Relaxed structures from a DFT study of SiH adsorbed on Mo(111)

They can include metastable forms and reference structures, such as a clean host or a free molecule. Learned potentials proposed many of the starting structures, and made any amorphous part.

A slab (HMo84Si), relaxed in rev-vdW-DF2 with the first 42 atoms held:
86
Lattice="11.7814 0 0 -5.8907 10.203 0 0 0 25" pbc="T T F"
Mo 9.257 0.486 6
Mo 1.683 1.943 6
Mo 5.891 3.401 6
Mo -1.683 4.859 6
Mo 2.525 6.316 6
Mo 6.732 7.774 6
Mo -0.841 9.231 6
Mo 6.732 0.972 6.909
Mo -0.841 2.429 6.909
Mo 3.366 3.887 6.909
Mo 7.574 5.344 6.909
Mo 0 6.802 6.909
Mo 4.208 8.26 6.909
Mo -3.366 9.717 6.909
Mo 0 0 7.818
Mo 4.208 1.458 7.818
Mo 8.415 2.915 7.818
Mo 0.842 4.373 7.818
Mo 5.049 5.83 7.818
Mo -2.525 7.288 7.818
Mo 1.683 8.745 7.818
Mo 9.257 0.486 8.727
Mo 1.683 1.943 8.727
Mo 5.891 3.401 8.727
Mo -1.683 4.859 8.727
Mo 2.525 6.316 8.727
Mo 6.732 7.774 8.727
Mo -0.841 9.231 8.727
Mo 6.732 0.972 9.636
Mo -0.841 2.429 9.636
Mo 3.366 3.887 9.636
Mo 7.574 5.344 9.636
Mo 0 6.802 9.636
Mo 4.208 8.26 9.636
Mo -3.366 9.717 9.636
Mo 0 0 10.545
Mo 4.208 1.458 10.545
Mo 8.415 2.915 10.545
Mo 0.842 4.373 10.545
Mo 5.049 5.83 10.545
Mo -2.525 7.288 10.545
Mo 1.683 8.745 10.545
Mo 6.732 7.774 11.433
Mo 9.252 0.49 11.468
Mo 1.688 1.948 11.468
Mo 5.89 3.398 11.471
Mo -1.682 4.856 11.472
Mo 2.523 6.315 11.47
Mo -0.836 9.23 11.469
Mo 6.731 0.968 12.405
Mo -0.849 2.431 12.399
Mo 3.366 3.88 12.406
Mo 7.573 5.339 12.396
Mo 0.003 6.801 12.407
Mo 4.198 8.259 12.391
Mo -3.361 9.718 12.391
Mo -0.008 0.015 13.261
Mo 4.195 1.443 13.304
Mo 8.407 2.924 13.305
Mo 0.838 4.369 13.295
Mo 5.041 5.83 13.284
Mo -2.524 7.288 13.285
Mo 1.695 8.741 13.307
Mo 6.722 7.791 14.088
Mo 9.269 0.49 14.284
Mo 1.66 1.924 14.285
Mo 5.874 3.396 14.291
Mo -1.687 4.869 14.299
Mo 2.528 6.306 14.295
Mo -0.838 9.217 14.293
Mo 6.73 0.964 15.027
Mo -0.852 2.435 15.027
Mo 3.355 3.862 15.029
Mo 0.014 6.792 15.032
Mo 7.566 5.338 15.05
Mo 4.216 8.255 15.064
Mo -3.375 9.7 15.061
Mo 0.838 4.362 15.746
Mo 11.767 0.002 15.815
Mo 4.201 1.451 15.757
Mo 8.402 2.903 15.762
Mo 5.056 5.859 15.776
Mo -2.559 7.303 15.776
Mo 1.675 8.742 15.761
Si 6.718 7.789 16.595
H 6.229 9.19 17.393

A slab (HMo84Si), relaxed in rev-vdW-DF2 with the first 42 atoms held:
86
Lattice="11.7814 0 0 -5.8907 10.203 0 0 0 25" pbc="T T F"
Mo 9.257 0.486 6
Mo 1.683 1.943 6
Mo 5.891 3.401 6
Mo -1.683 4.859 6
Mo 2.525 6.316 6
Mo 6.732 7.774 6
Mo -0.841 9.231 6
Mo 6.732 0.972 6.909
Mo -0.841 2.429 6.909
Mo 3.366 3.887 6.909
Mo 7.574 5.344 6.909
Mo 0 6.802 6.909
Mo 4.208 8.26 6.909
Mo -3.366 9.717 6.909
Mo 0 0 7.818
Mo 4.208 1.458 7.818
Mo 8.415 2.915 7.818
Mo 0.842 4.373 7.818
Mo 5.049 5.83 7.818
Mo -2.525 7.288 7.818
Mo 1.683 8.745 7.818
Mo 9.257 0.486 8.727
Mo 1.683 1.943 8.727
Mo 5.891 3.401 8.727
Mo -1.683 4.859 8.727
Mo 2.525 6.316 8.727
Mo 6.732 7.774 8.727
Mo -0.841 9.231 8.727
Mo 6.732 0.972 9.636
Mo -0.841 2.429 9.636
Mo 3.366 3.887 9.636
Mo 7.574 5.344 9.636
Mo 0 6.802 9.636
Mo 4.208 8.26 9.636
Mo -3.366 9.717 9.636
Mo 0 0 10.545
Mo 4.208 1.458 10.545
Mo 8.415 2.915 10.545
Mo 0.842 4.373 10.545
Mo 5.049 5.83 10.545
Mo -2.525 7.288 10.545
Mo 1.683 8.745 10.545
Mo 1.681 1.944 11.441
Mo 9.255 0.486 11.467
Mo 5.897 3.401 11.468
Mo -1.686 4.867 11.469
Mo 2.524 6.317 11.468
Mo 6.729 7.768 11.47
Mo -0.84 9.231 11.469
Mo 6.736 0.971 12.401
Mo -0.857 2.431 12.389
Mo 3.374 3.892 12.388
Mo 7.572 5.34 12.405
Mo -0.008 6.802 12.401
Mo 4.206 8.251 12.4
Mo -3.362 9.701 12.39
Mo 4.216 1.454 13.286
Mo 8.434 2.916 13.305
Mo 0.832 4.387 13.29
Mo 5.033 5.808 13.303
Mo -2.543 7.309 13.307
Mo 1.68 8.744 13.287
Mo 5.876 10.191 13.288
Mo 1.679 1.941 14.091
Mo 9.257 0.49 14.298
Mo 5.894 3.39 14.298
Mo -1.687 4.868 14.298
Mo 2.517 6.311 14.298
Mo 6.717 7.77 14.297
Mo -0.849 9.235 14.303
Mo 6.76 0.966 15.026
Mo 7.567 5.342 15.029
Mo -0.022 6.836 15.027
Mo 4.185 8.229 15.023
Mo -0.812 2.426 15.071
Mo 3.341 3.854 15.069
Mo -3.389 9.75 15.072
Mo 1.678 8.743 15.745
Mo 4.221 1.452 15.757
Mo 8.409 2.92 15.764
Mo 0.823 4.398 15.753
Mo 5.043 5.821 15.761
Mo -2.547 7.285 15.762
Mo 5.86 10.181 15.759
Si 1.679 1.945 16.637
H 1.632 1.936 18.15
